Relaxed structures from a DFT study of Si substituting for Al at the coincidence interface of Al3Sc(111) with two sheets of graphene

They can include metastable forms and reference structures, such as a clean host or a free molecule. Learned potentials proposed many of the starting structures, and made any amorphous part.

A slab (Al53C64Sc18Si), relaxed in r2SCAN+rVV10 with the first 44 atoms held:
136
Lattice="8.6554 4.9972 0 -8.6554 4.9972 0 0 0 32.02" pbc="T T F"
C -2.894 2.493 9.842
C 4.319 4.992 9.841
C 5.761 4.992 9.842
C 3.598 6.241 9.842
C 6.482 6.241 9.841
C 4.319 7.49 9.841
C -0.731 1.244 9.855
C 2.155 1.244 9.86
C -0.009 2.493 9.859
C 1.433 2.492 9.864
C 4.319 2.493 9.859
C -5.058 3.741 9.855
C -2.172 3.741 9.856
C -0.73 3.742 9.86
C 2.155 3.742 9.866
C 3.598 3.743 9.855
C 6.482 3.743 9.856
C -7.221 4.992 9.864
C -4.337 4.991 9.866
C -2.893 4.991 9.867
C -0.01 4.992 9.865
C 1.433 4.992 9.867
C 8.646 4.992 9.866
C -5.058 6.242 9.864
C -2.172 6.242 9.865
C -0.73 6.241 9.863
C 2.155 6.242 9.856
C -2.894 7.49 9.86
C -0.008 7.489 9.865
C 1.434 7.49 9.86
C -0.73 8.739 9.867
C 2.155 8.739 9.859
Al -2.2 2.061 13.476
Al 0.738 2.064 13.467
Al -6.503 4.604 13.467
Al -0.728 4.604 13.467
Al 5.04 4.607 13.476
Al -5.081 7.057 13.467
Al -2.149 7.057 13.467
Al 0.686 7.061 13.467
Al 3.625 7.058 13.476
Sc -3.615 4.575 13.609
Sc 2.155 4.575 13.609
Sc 7.925 4.575 13.609
C 0.77 1.203 6.488
C -1.394 2.452 6.487
C 0.049 2.453 6.488
C 2.934 2.452 6.488
C -3.558 3.702 6.487
C -2.114 3.702 6.487
C 0.77 3.702 6.488
C 2.213 3.702 6.488
C 5.098 3.702 6.487
C -5.721 4.951 6.488
C -4.278 4.951 6.488
C -1.394 4.951 6.488
C 0.05 4.951 6.488
C 2.934 4.951 6.487
C 4.377 4.951 6.487
C 7.262 4.951 6.488
C -6.442 6.201 6.489
C -3.558 6.2 6.489
C -2.114 6.201 6.488
C 0.77 6.2 6.488
C 2.213 6.201 6.487
C 5.098 6.2 6.486
C 6.541 6.201 6.487
C -4.278 7.45 6.488
C -1.394 7.45 6.488
C 0.049 7.45 6.488
C 2.934 7.45 6.487
C 4.377 7.45 6.486
C -2.114 8.699 6.488
C 0.77 8.699 6.488
C 2.213 8.699 6.488
C 0.05 9.949 6.489
Al 0.732 0.432 15.908
Al -3.618 2.89 15.912
Al 2.152 2.889 15.911
Al -5.081 5.427 15.908
Al -2.151 5.429 15.908
Al 0.688 5.428 15.908
Al 3.617 5.428 15.909
Al 6.459 5.428 15.909
Al -0.733 7.886 15.911
Sc -0.732 2.917 15.972
Sc 5.038 2.916 15.972
Sc 2.151 7.914 15.972
Al -0.735 1.254 18.305
Sc 2.151 1.255 18.3
Al -5.062 3.753 18.309
Al -2.179 3.754 18.309
Al 0.708 3.753 18.31
Al 3.59 3.754 18.308
Al 6.478 3.752 18.308
Al -3.62 6.25 18.306
Sc -0.734 6.251 18.303
Al 2.151 6.25 18.306
Sc 5.036 6.252 18.3
Al 0.706 8.751 18.306
Al -2.177 2.094 20.668
Al 0.706 2.093 20.668
Al 3.591 2.092 20.669
Al -6.507 4.589 20.667
Sc -3.622 4.592 20.677
Al -0.736 4.585 20.678
Sc 2.149 4.592 20.677
Al 5.033 4.589 20.668
Sc 7.918 4.589 20.673
Al -2.178 7.088 20.669
Al 0.708 7.089 20.668
Al 3.594 7.089 20.671
Al 0.677 0.406 23.043
Sc -0.739 2.916 23.026
Sc 5.033 2.93 23.006
Al 6.502 5.405 23.044
Sc 2.146 7.927 23.006
Al -3.624 2.96 23.063
Al 2.148 2.959 23.064
Al -5.051 5.417 23.078
Al -2.209 5.412 23.07
Al 0.732 5.413 23.07
Al 3.573 5.416 23.078
Al -0.738 7.94 23.051
Sc 2.067 1.275 25.349
Sc 5.106 6.272 25.35
Si -0.74 1.231 25.394
Sc -0.741 6.263 25.353
Al -5.054 3.778 25.543
Al -2.193 3.808 25.521
Al 0.711 3.807 25.521
Al 3.572 3.779 25.542
Al 6.52 3.769 25.5
Al -3.656 6.244 25.525
Al 2.177 6.244 25.524
Al 0.653 8.768 25.497

A slab (Al53C64Sc18Si), relaxed in r2SCAN+rVV10 with the first 44 atoms held:
136
Lattice="8.6554 4.9972 0 -8.6554 4.9972 0 0 0 32.02" pbc="T T F"
C -2.894 2.493 9.842
C 4.319 4.992 9.841
C 5.761 4.992 9.842
C 3.598 6.241 9.842
C 6.482 6.241 9.841
C 4.319 7.49 9.841
C -0.731 1.244 9.855
C 2.155 1.244 9.86
C -0.009 2.493 9.859
C 1.433 2.492 9.864
C 4.319 2.493 9.859
C -5.058 3.741 9.855
C -2.172 3.741 9.856
C -0.73 3.742 9.86
C 2.155 3.742 9.866
C 3.598 3.743 9.855
C 6.482 3.743 9.856
C -7.221 4.992 9.864
C -4.337 4.991 9.866
C -2.893 4.991 9.867
C -0.01 4.992 9.865
C 1.433 4.992 9.867
C 8.646 4.992 9.866
C -5.058 6.242 9.864
C -2.172 6.242 9.865
C -0.73 6.241 9.863
C 2.155 6.242 9.856
C -2.894 7.49 9.86
C -0.008 7.489 9.865
C 1.434 7.49 9.86
C -0.73 8.739 9.867
C 2.155 8.739 9.859
Al -2.2 2.061 13.476
Al 0.738 2.064 13.467
Al -6.503 4.604 13.467
Al -0.728 4.604 13.467
Al 5.04 4.607 13.476
Al -5.081 7.057 13.467
Al -2.149 7.057 13.467
Al 0.686 7.061 13.467
Al 3.625 7.058 13.476
Sc -3.615 4.575 13.609
Sc 2.155 4.575 13.609
Sc 7.925 4.575 13.609
C 0.773 1.195 6.489
C -1.391 2.444 6.488
C 0.053 2.444 6.489
C 2.937 2.444 6.489
C -3.554 3.693 6.488
C -2.111 3.694 6.488
C 0.773 3.693 6.489
C 2.216 3.694 6.489
C 5.101 3.693 6.488
C -5.718 4.943 6.489
C -4.275 4.943 6.489
C -1.391 4.943 6.489
C 0.053 4.943 6.489
C 2.937 4.943 6.488
C 4.38 4.943 6.487
C 7.265 4.943 6.488
C -6.439 6.192 6.489
C -3.554 6.192 6.489
C -2.111 6.192 6.489
C 0.773 6.192 6.489
C 2.216 6.192 6.488
C 5.101 6.192 6.487
C 6.544 6.192 6.487
C -4.275 7.442 6.489
C -1.391 7.441 6.489
C 0.053 7.442 6.489
C 2.937 7.441 6.488
C 4.38 7.442 6.487
C -2.111 8.691 6.489
C 0.773 8.691 6.489
C 2.217 8.691 6.489
C 0.053 9.94 6.489
Al 0.732 0.431 15.905
Al -3.618 2.89 15.913
Al 2.152 2.887 15.907
Al -5.081 5.426 15.908
Al -2.155 5.427 15.91
Al 0.689 5.427 15.908
Al 3.618 5.428 15.908
Al 6.459 5.427 15.909
Al -0.733 7.883 15.908
Sc -0.734 2.917 15.974
Sc 5.038 2.914 15.971
Sc 2.154 7.913 15.971
Al -0.736 1.254 18.305
Sc 2.15 1.253 18.296
Al 6.476 3.748 18.309
Al -5.059 3.754 18.312
Al -2.186 3.757 18.319
Al 0.707 3.753 18.307
Al 3.592 3.753 18.303
Al -3.619 6.247 18.31
Sc 5.037 6.249 18.301
Sc -0.733 6.25 18.3
Al 2.153 6.255 18.308
Al 0.706 8.749 18.304
Al 3.583 2.094 20.65
Al -2.182 2.09 20.67
Al 0.707 2.091 20.66
Al -6.515 4.594 20.652
Sc -3.642 4.601 20.723
Al -0.738 4.593 20.673
Sc 2.151 4.592 20.668
Al 5.034 4.582 20.675
Sc 7.918 4.586 20.667
Al -2.175 7.084 20.67
Al 0.712 7.091 20.672
Al 3.596 7.087 20.671
Al 0.658 0.412 23.031
Sc -0.727 2.919 23.005
Al 2.137 2.976 23.028
Si -5.015 5.395 23.034
Sc -3.655 7.856 23.007
Sc 2.189 7.982 23.009
Al -3.6 2.941 23.083
Al -2.181 5.398 23.087
Al 0.744 5.43 23.066
Al 3.577 5.411 23.067
Al 6.489 5.387 23.065
Al -0.734 7.945 23.067
Sc -6.448 6.228 25.219
Sc 5.052 6.249 25.356
Sc -0.716 6.253 25.357
Al -0.706 1.219 25.5
Al -5.005 3.754 25.548
Al -2.172 3.758 25.542
Al 0.762 3.76 25.504
Al 3.584 3.76 25.497
Al -3.585 6.217 25.546
Al 2.17 6.237 25.521
Al -2.145 8.754 25.524
Al 0.704 8.767 25.5
